Relaxed point defects in Ga7AlSb8 (F-43m)

Each is one defect in a periodic cell, named by the atoms that it adds and removes. Nearby atoms may have rearranged, and its site needn't be the most stable one. Unless it was free, the lattice is the bulk crystal's, which may come from another functional.

Ru in place of one Al atom (Al3Ga28RuSb32, charge +1), relaxed in HSE06:
64
Lattice="0 12.2223 0 -12.2223 0 0 0 0 12.2223" pbc="T T T"
Al -0.008 6.129 0.007
Ga -3.048 9.17 0.011
Al -6.087 12.21 0.007
Sb -7.641 1.537 1.526
Sb -1.527 1.523 1.526
Sb -10.679 4.576 1.524
Sb -4.575 4.585 1.513
Sb -7.633 7.646 1.512
Sb -10.698 10.691 1.525
Sb -1.554 7.634 1.553
Sb -4.583 10.664 1.553
Ga -9.168 0.007 3.043
Ga -12.21 3.053 3.043
Ga -6.07 3.055 3.044
Ga -9.16 6.148 3.044
Ga -0.011 9.168 3.049
Ga -3.048 12.207 3.049
Ga -3.085 6.09 3.085
Ga -6.127 9.136 3.085
Sb -10.684 1.535 4.577
Sb -4.579 1.514 4.578
Sb -7.586 4.631 4.6
Sb -1.514 4.584 4.575
Sb -10.702 7.638 4.578
Sb -7.634 10.706 4.574
Sb -1.554 10.663 4.583
Sb -4.692 7.527 4.693
Ga -6.111 0.002 6.111
Ga -9.154 3.066 6.109
Ga -3.049 3.058 6.07
Ga -12.217 6.108 6.11
Ga -3.084 9.136 6.129
Ga -9.159 9.17 6.07
Al -0.009 12.209 6.088
Ru -6.159 6.059 6.15
Sb -7.631 1.536 7.63
Sb -1.527 1.539 7.639
Sb -10.685 4.588 7.631
Sb -4.606 4.639 7.581
Sb -7.58 7.611 7.581
Sb -1.512 7.645 7.634
Sb -10.678 10.692 7.639
Sb -4.575 10.707 7.635
Ga -9.159 0.012 9.158
Ga -3.043 0.011 9.168
Ga -12.206 3.058 9.158
Ga -6.111 3.069 9.152
Ga -9.151 6.108 9.152
Ga -3.045 6.15 9.16
Ga -12.209 9.177 9.167
Ga -6.069 9.172 9.16
Sb -10.694 1.523 10.691
Sb -4.579 1.538 10.682
Sb -7.632 4.587 10.687
Sb -1.526 4.578 10.677
Sb -10.682 7.64 10.682
Sb -4.578 7.64 10.703
Sb -7.639 10.692 10.677
Sb -1.526 10.694 10.696
Ga -12.22 0 12.22
Ga -9.161 3.055 12.206
Ga -3.043 3.053 12.21
Ga -6.111 6.108 12.217
Ga -9.166 9.176 12.208

Ru in place of one Al atom (Al3Ga28RuSb32, atomic moments summing to 0.7 μB), relaxed in HSE06:
64
Lattice="0 12.2223 0 -12.2223 0 0 0 0 12.2223" pbc="T T T"
Sb -7.633 1.539 1.532
Sb -1.523 1.528 1.516
Sb -10.674 4.582 1.534
Sb -4.576 4.588 1.526
Sb -7.627 7.64 1.526
Sb -1.522 7.642 1.518
Sb -10.687 10.692 1.515
Sb -4.57 10.689 1.517
Ga -12.216 3.055 3.047
Ga -12.217 9.166 3.039
Ga -6.082 9.158 3.05
Ga -9.16 12.221 3.046
Ga -3.046 12.216 3.039
Ga -6.092 3.08 3.078
Ga -9.132 6.12 3.078
Ga -3.056 6.131 3.05
Sb -10.693 1.521 4.569
Sb -4.583 1.513 4.575
Sb -1.53 4.588 4.569
Sb -10.701 7.629 4.575
Sb -4.614 7.601 4.605
Sb -7.627 10.684 4.567
Sb -1.524 10.688 4.562
Sb -7.595 4.617 4.685
Ga -9.172 3.042 6.105
Ga -3.087 3.083 6.084
Ru -6.1 6.116 6.085
Ga -0.003 6.101 6.11
Ga -9.132 9.127 6.082
Ga -3.059 9.158 6.075
Ga -6.115 12.215 6.108
Al -0.002 12.213 6.088
Sb -7.641 1.52 7.634
Sb -1.542 1.541 7.624
Sb -10.695 4.573 7.633
Sb -4.696 4.624 7.585
Sb -7.59 7.521 7.585
Sb -1.533 7.643 7.621
Sb -10.673 10.672 7.623
Sb -4.574 10.684 7.62
Ga -3.086 6.124 9.126
Ga -6.09 9.13 9.127
Ga -3.055 0.001 9.153
Ga -6.114 3.047 9.162
Ga -0.003 3.051 9.156
Ga -9.169 6.102 9.161
Ga -12.214 9.161 9.153
Ga -9.164 12.211 9.156
Sb -10.694 1.52 10.686
Sb -4.578 1.526 10.684
Sb -7.641 4.575 10.688
Sb -1.544 4.582 10.667
Sb -10.69 7.636 10.684
Sb -4.582 7.633 10.695
Sb -7.633 10.673 10.667
Sb -1.524 10.691 10.677
Ga -9.164 3.05 12.216
Ga -3.055 3.055 12.21
Ga -6.116 6.1 12.218
Al 0.001 6.117 12.213
Ga -9.16 9.16 12.209
Ga -3.044 9.167 12.213
Ga -12.221 12.217 12.212
Al -6.095 12.214 12.214

Ru in place of one Al atom (Al3Ga28RuSb32, charge -1), relaxed in HSE06:
64
Lattice="0 12.2223 0 -12.2223 0 0 0 0 12.2223" pbc="T T T"
Ga -9.166 3.052 0.019
Ga -6.12 6.1 0.003
Sb -1.524 1.534 1.526
Sb -4.583 4.583 1.54
Sb -7.636 7.636 1.541
Sb -1.505 7.651 1.506
Sb -10.684 10.695 1.525
Sb -4.565 10.712 1.506
Sb -7.624 1.546 1.555
Sb -10.672 4.594 1.556
Ga -3.03 6.135 3.028
Ga -6.083 9.189 3.028
Ga -3.05 0.005 3.051
Ga -12.221 3.06 3.064
Ga -6.122 3.113 3.128
Ga -9.105 6.095 3.128
Ga -12.212 9.167 3.05
Ga -9.159 12.22 3.063
Sb -4.531 7.686 4.514
Sb -10.691 1.527 4.579
Sb -4.587 1.523 4.587
Sb -1.545 4.583 4.585
Sb -10.696 7.63 4.586
Sb -7.636 10.673 4.585
Sb -1.509 10.708 4.566
Sb -7.549 4.67 4.793
Ru -5.998 6.221 6.014
Al -12.215 0.004 6.1
Ga -9.16 3.059 6.099
Ga -3.134 3.114 6.126
Ga -0.005 6.099 6.118
Ga -9.105 9.084 6.126
Ga -3.039 9.18 6.074
Ga -6.119 12.214 6.118
Sb -7.648 1.523 7.646
Sb -1.556 1.546 7.623
Sb -10.697 4.571 7.646
Sb -4.802 4.655 7.567
Sb -7.564 7.415 7.567
Sb -1.546 7.635 7.632
Sb -10.672 10.662 7.622
Sb -4.584 10.672 7.632
Ga -3.131 6.095 9.106
Ga -6.124 9.087 9.106
Ga -6.106 3.046 9.174
Ga -0.016 3.053 9.161
Ga -9.174 6.113 9.175
Ga -0.001 9.157 9.157
Ga -9.165 12.202 9.161
Ga -3.062 12.217 9.157
Sb -10.692 1.525 10.691
Sb -4.575 1.522 10.695
Sb -7.65 4.569 10.701
Sb -1.555 4.593 10.668
Sb -10.697 7.644 10.696
Sb -4.587 7.632 10.696
Sb -7.625 10.664 10.668
Sb -1.526 10.693 10.684
Ga -12.219 0 12.218
Al -6.101 0.003 12.214
Ga -3.059 3.059 12.22
Al -12.214 6.115 12.213
Ga -9.159 9.159 12.219
Ga -3.05 9.167 12.214

Ti in place of one Ga atom (Al4Ga27Sb32Ti, charge +1), relaxed in r2SCAN+rVV10:
64
Lattice="0 12.2223 0 -12.2223 0 0 0 0 12.2223" pbc="T T T"
Al -0.001 6.098 0.01
Sb -7.633 1.54 1.523
Sb -1.564 1.495 1.451
Sb -4.597 4.583 1.526
Sb -7.642 7.638 1.505
Sb -1.528 7.653 1.524
Sb -10.694 10.675 1.526
Sb -4.586 10.673 1.519
Sb -10.72 4.525 1.587
Ga -3.091 6.153 3.021
Ga -6.113 9.154 3.041
Ga -9.127 12.188 3.016
Ga -3.08 12.199 3.046
Ga -6.108 3.048 3.058
Ti -0.068 2.982 3.124
Ga -9.149 6.13 3.058
Ga -0.003 9.16 3.06
Sb -10.612 1.501 4.607
Sb -4.577 1.531 4.58
Sb -7.631 4.586 4.569
Sb -1.562 4.657 4.612
Sb -10.685 7.648 4.585
Sb -4.586 7.657 4.589
Sb -7.618 10.69 4.584
Sb -1.524 10.699 4.564
Ga -6.095 0.002 6.107
Ga -9.128 3.095 6.141
Ga -3.08 3.065 6.134
Ga -12.189 6.145 6.144
Al -6.11 6.118 6.114
Ga -9.153 9.176 6.108
Ga -3.049 9.187 6.097
Al -12.213 12.205 6.126
Sb -7.62 1.525 7.639
Sb -1.526 1.541 7.633
Sb -7.636 7.655 7.64
Sb -1.53 7.662 7.636
Sb -4.578 10.696 7.635
Sb -10.692 4.585 7.657
Sb -4.585 4.594 7.66
Sb -10.678 10.679 7.654
Ga -3.051 0.01 9.146
Ga -9.152 0.001 9.156
Ga -0.004 3.048 9.165
Ga -6.116 3.068 9.173
Ga -9.157 6.133 9.161
Ga -3.044 6.127 9.161
Ga -12.205 9.157 9.175
Ga -6.102 9.171 9.16
Sb -10.687 1.526 10.682
Sb -4.587 1.523 10.673
Sb -7.642 4.603 10.694
Sb -1.527 4.585 10.675
Sb -10.689 7.628 10.705
Sb -4.576 7.645 10.688
Sb -7.636 10.691 10.677
Sb -1.531 10.695 10.671
Ga -9.152 3.051 12.202
Ga -3.091 3.089 12.178
Ga -6.101 6.123 12.209
Ga -9.16 9.173 12.2
Ga -3.045 9.172 12.208
Ga -12.189 12.189 12.187
Al -6.11 12.219 12.215

Ti in place of one Ga atom (Al4Ga27Sb32Ti, charge -1, atomic moments summing to 1.5 μB), relaxed in r2SCAN+rVV10:
64
Lattice="0 12.2223 0 -12.2223 0 0 0 0 12.2223" pbc="T T T"
Ga -6.107 6.111 0
Sb -7.647 1.532 1.528
Sb -1.57 1.496 1.483
Sb -10.647 4.611 1.498
Sb -4.579 4.585 1.527
Sb -1.534 7.64 1.527
Sb -7.627 7.655 1.517
Sb -10.691 10.698 1.531
Sb -4.593 10.671 1.517
Ga -9.147 6.129 3.03
Ga -6.098 9.154 3.045
Ga -3.081 12.211 3.019
Ti 0 3.029 3.075
Ga -6.112 3.054 3.052
Ga -3.07 6.128 3.074
Ga -12.217 9.159 3.053
Ga -9.138 12.199 3.075
Sb -10.626 1.482 4.629
Sb -4.581 1.529 4.582
Sb -7.644 4.583 4.575
Sb -1.565 4.62 4.614
Sb -10.695 7.626 4.585
Sb -4.588 7.656 4.588
Sb -7.607 10.671 4.58
Sb -1.527 10.707 4.558
Ga -6.102 0.003 6.107
Ga -9.14 3.041 6.13
Ga -3.081 3.092 6.122
Al -6.117 6.113 6.111
Ga -0.023 6.114 6.126
Ga -9.171 9.169 6.097
Ga -3.041 9.186 6.092
Al -12.203 12.21 6.122
Sb -1.529 1.55 7.626
Sb -10.691 4.581 7.636
Sb -7.649 7.652 7.64
Sb -1.522 7.666 7.641
Sb -4.573 10.698 7.634
Sb -7.61 1.532 7.655
Sb -4.592 4.594 7.663
Sb -10.685 10.678 7.653
Ga -3.041 0.015 9.149
Ga -9.17 0.011 9.159
Ga -12.218 3.054 9.17
Ga -6.1 3.063 9.174
Ga -9.169 6.116 9.162
Ga -3.041 6.123 9.161
Ga -12.207 9.163 9.166
Ga -6.106 9.17 9.16
Sb -10.694 1.523 10.704
Sb -4.589 1.522 10.675
Sb -7.626 4.591 10.679
Sb -1.534 4.582 10.69
Sb -10.691 7.647 10.686
Sb -4.58 7.639 10.694
Sb -7.647 10.692 10.678
Sb -1.522 10.686 10.666
Al -6.118 -0.001 12.219
Ga -3.074 3.04 12.2
Ga -9.149 3.079 12.203
Al -12.202 6.114 12.217
Ga -9.17 9.175 12.215
Ga -3.043 9.171 12.211
Ga -0.023 12.206 12.216

Ti in place of one Ga atom (Al4Ga27Sb32Ti, atomic moments summing to 0.8 μB), relaxed in r2SCAN+rVV10:
64
Lattice="0 12.2223 0 -12.2223 0 0 0 0 12.2223" pbc="T T T"
Al -12.21 6.092 0.018
Sb -7.633 1.538 1.516
Sb -1.581 1.48 1.456
Sb -4.585 4.586 1.524
Sb -7.639 7.639 1.512
Sb -1.529 7.645 1.528
Sb -10.69 10.686 1.525
Sb -4.597 10.662 1.52
Sb -10.685 4.547 1.562
Ga -9.155 6.118 3.038
Ga -6.118 9.149 3.043
Ga -9.123 12.195 3.033
Ga -3.088 12.199 3.026
Ti -0.062 2.988 3.119
Ga -6.11 3.054 3.051
Ga -3.084 6.145 3.05
Ga 0.001 9.163 3.056
Sb -10.588 1.5 4.609
Sb -4.576 1.534 4.576
Sb -7.631 4.591 4.57
Sb -1.578 4.649 4.63
Sb -10.682 7.642 4.58
Sb -4.592 7.661 4.588
Sb -7.611 10.687 4.579
Sb -1.526 10.706 4.558
Al -12.204 0 6.11
Ga -6.092 0.005 6.103
Ga -9.124 3.078 6.136
Ga -3.09 3.085 6.133
Ga -12.201 6.138 6.134
Al -6.112 6.118 6.118
Ga -9.158 9.18 6.103
Ga -3.043 9.186 6.094
Sb -7.613 1.53 7.643
Sb -1.529 1.55 7.625
Sb -10.689 4.586 7.647
Sb -7.645 7.655 7.642
Sb -1.526 7.658 7.639
Sb -10.684 10.684 7.648
Sb -4.572 10.698 7.634
Sb -4.598 4.592 7.671
Ga -3.043 0.016 9.147
Ga -9.157 0.007 9.153
Ga -6.12 3.066 9.179
Ga -0.001 3.052 9.166
Ga -9.163 6.125 9.166
Ga -3.042 6.119 9.164
Ga -12.206 9.159 9.173
Ga -6.101 9.17 9.159
Sb -10.682 1.53 10.689
Sb -4.596 1.523 10.669
Sb -7.638 4.597 10.693
Sb -1.528 4.581 10.687
Sb -10.696 7.63 10.702
Sb -4.575 7.642 10.69
Sb -7.644 10.688 10.676
Sb -1.526 10.693 10.674
Ga -9.156 3.073 12.213
Ga -3.087 3.06 12.184
Ga -6.103 6.118 12.214
Ga -9.165 9.167 12.207
Ga -3.042 9.169 12.213
Ga -12.201 12.199 12.194
Al -6.112 12.213 12.214

Ti in place of one Ga atom (Al4Ga27Sb32Ti, charge +1), relaxed in HSE06:
64
Lattice="0 12.2223 0 -12.2223 0 0 0 0 12.2223" pbc="T T T"
Al -0.005 6.097 0.011
Sb -7.628 1.537 1.519
Sb -1.554 1.505 1.467
Sb -4.594 4.586 1.523
Sb -7.642 7.635 1.518
Sb -1.521 7.651 1.521
Sb -10.689 10.68 1.523
Sb -4.585 10.683 1.522
Sb -10.722 4.536 1.573
Ga -3.079 6.146 3.018
Ga -6.113 9.158 3.045
Ga -9.134 12.2 3.014
Ti -0.054 2.999 3.108
Ga -6.11 3.054 3.054
Ga -9.156 6.121 3.062
Ga 0 9.165 3.055
Ga -3.074 12.203 3.054
Sb -10.636 1.509 4.601
Sb -4.581 1.533 4.576
Sb -7.627 4.59 4.572
Sb -1.551 4.638 4.604
Sb -10.685 7.65 4.577
Sb -4.585 7.648 4.585
Sb -7.628 10.694 4.581
Sb -1.52 10.698 4.57
Ga -6.1 0.003 6.106
Ga -9.134 3.096 6.131
Ga -3.075 3.057 6.129
Ga -12.184 6.139 6.133
Al -6.109 6.115 6.115
Ga -9.158 9.173 6.11
Ga -3.049 9.18 6.099
Al -12.219 12.206 6.125
Sb -7.627 1.529 7.637
Sb -1.521 1.54 7.632
Sb -7.638 7.648 7.64
Sb -1.526 7.651 7.635
Sb -10.685 10.685 7.648
Sb -4.576 10.699 7.634
Sb -10.691 4.586 7.652
Sb -4.584 4.589 7.65
Ga -9.157 0.001 9.158
Ga -3.048 0.011 9.152
Ga -6.113 3.065 9.173
Ga 0 3.053 9.165
Ga -9.162 6.126 9.168
Ga -3.047 6.12 9.161
Ga -12.207 9.158 9.174
Ga -6.104 9.17 9.161
Sb -10.686 1.532 10.682
Sb -4.585 1.523 10.684
Sb -7.643 4.591 10.696
Sb -1.52 4.589 10.68
Sb -10.698 7.626 10.706
Sb -4.578 7.643 10.69
Sb -7.638 10.692 10.683
Sb -1.526 10.696 10.681
Ga -9.157 3.047 12.21
Ga -3.081 3.093 12.183
Ga -6.109 6.119 12.212
Ga -9.161 9.163 12.205
Ga -3.048 9.171 12.213
Ga -12.184 12.199 12.192
Al -6.11 12.216 12.216

Ti in place of one Ga atom (Al4Ga27Sb32Ti, atomic moments summing to 0.9 μB), relaxed in HSE06:
64
Lattice="0 12.2223 0 -12.2223 0 0 0 0 12.2223" pbc="T T T"
Al -12.209 6.089 0.02
Sb -7.629 1.537 1.514
Sb -1.585 1.484 1.464
Sb -4.583 4.587 1.523
Sb -7.637 7.642 1.52
Sb -1.522 7.641 1.525
Sb -10.688 10.693 1.526
Sb -4.596 10.671 1.522
Sb -10.677 4.56 1.551
Ga -9.157 6.117 3.04
Ga -3.078 6.142 3.049
Ga -6.114 9.154 3.048
Ga -9.125 12.203 3.036
Ga -3.082 12.201 3.032
Ti -0.051 2.994 3.112
Ga -6.109 3.057 3.052
Ga 0.001 9.167 3.053
Sb -10.597 1.497 4.612
Sb -4.576 1.534 4.575
Sb -7.629 4.595 4.573
Sb -1.583 4.643 4.624
Sb -10.687 7.642 4.575
Sb -4.591 7.654 4.586
Sb -7.619 10.686 4.579
Sb -1.522 10.708 4.564
Al -12.205 0.001 6.109
Ga -6.098 0.006 6.102
Ga -9.126 3.074 6.128
Ga -3.083 3.079 6.13
Ga -12.206 6.13 6.123
Al -6.111 6.116 6.117
Ga -9.166 9.175 6.104
Ga -3.042 9.181 6.094
Sb -7.62 1.53 7.645
Sb -1.523 1.546 7.623
Sb -10.688 4.584 7.639
Sb -7.643 7.651 7.639
Sb -1.523 7.652 7.637
Sb -10.692 10.689 7.643
Sb -4.571 10.701 7.63
Sb -4.596 4.588 7.661
Ga -9.165 0.005 9.157
Ga -3.043 0.015 9.151
Ga -12.221 3.056 9.165
Ga -6.115 3.061 9.177
Ga -9.167 6.122 9.167
Ga -3.044 6.115 9.163
Ga -12.21 9.161 9.171
Ga -6.102 9.171 9.158
Sb -10.686 1.535 10.69
Sb -4.591 1.524 10.678
Sb -7.637 4.59 10.689
Sb -1.523 4.584 10.69
Sb -10.702 7.629 10.704
Sb -4.576 7.642 10.691
Sb -7.643 10.69 10.68
Sb -1.523 10.695 10.679
Ga -9.158 3.071 12.214
Ga -3.079 3.062 12.189
Ga -6.108 6.115 12.216
Ga -9.167 9.165 12.21
Ga -3.044 9.169 12.217
Ga -12.206 12.208 12.202
Al -6.111 12.213 12.215

Ti in place of one Ga atom (Al4Ga27Sb32Ti, charge -1, atomic moments summing to 1.6 μB), relaxed in HSE06:
64
Lattice="0 12.2223 0 -12.2223 0 0 0 0 12.2223" pbc="T T T"
Ga -6.108 6.109 0.001
Al -6.116 12.221 0.002
Sb -7.644 1.533 1.524
Sb -1.573 1.489 1.471
Sb -10.645 4.623 1.487
Sb -4.576 4.583 1.527
Sb -1.528 7.636 1.527
Sb -7.627 7.651 1.524
Sb -10.693 10.7 1.526
Sb -4.593 10.676 1.523
Ga -9.154 6.123 3.026
Ga -6.104 9.16 3.048
Ga -3.07 12.214 3.017
Ti -12.219 3.031 3.075
Ga -6.112 3.056 3.053
Ga -3.068 6.128 3.074
Ga -12.219 9.164 3.052
Ga -9.145 12.207 3.071
Sb -10.623 1.47 4.64
Sb -4.573 1.532 4.577
Sb -7.644 4.586 4.576
Sb -1.571 4.633 4.62
Sb -10.694 7.63 4.581
Sb -4.593 7.654 4.583
Sb -7.617 10.68 4.578
Sb -1.525 10.708 4.565
Ga -6.102 0.006 6.103
Ga -9.146 3.04 6.124
Ga -3.071 3.092 6.119
Al -6.115 6.108 6.11
Ga -0.022 6.12 6.121
Ga -9.17 9.168 6.101
Ga -3.042 9.178 6.094
Al -12.198 12.21 6.122
Sb -1.526 1.543 7.624
Sb -10.693 4.585 7.633
Sb -7.643 7.644 7.637
Sb -1.52 7.66 7.647
Sb -4.571 10.701 7.631
Sb -7.617 1.532 7.65
Sb -4.593 4.587 7.656
Sb -10.69 10.681 7.651
Ga -9.17 0.009 9.162
Ga -3.042 0.014 9.155
Ga -12.22 3.057 9.167
Ga -6.105 3.06 9.17
Ga -9.169 6.113 9.165
Ga -3.044 6.114 9.163
Ga -12.207 9.163 9.167
Ga -6.106 9.171 9.16
Sb -10.694 1.529 10.701
Sb -4.596 1.525 10.678
Sb -7.626 4.585 10.682
Sb -1.527 4.583 10.695
Sb -10.696 7.644 10.688
Sb -4.58 7.639 10.692
Sb -7.643 10.695 10.686
Sb -1.52 10.683 10.672
Ga -3.07 3.036 12.201
Ga -9.155 3.082 12.209
Al -12.198 6.113 12.219
Ga -9.169 9.17 12.218
Ga -3.045 9.168 12.218
Ga -0.022 12.21 12.21
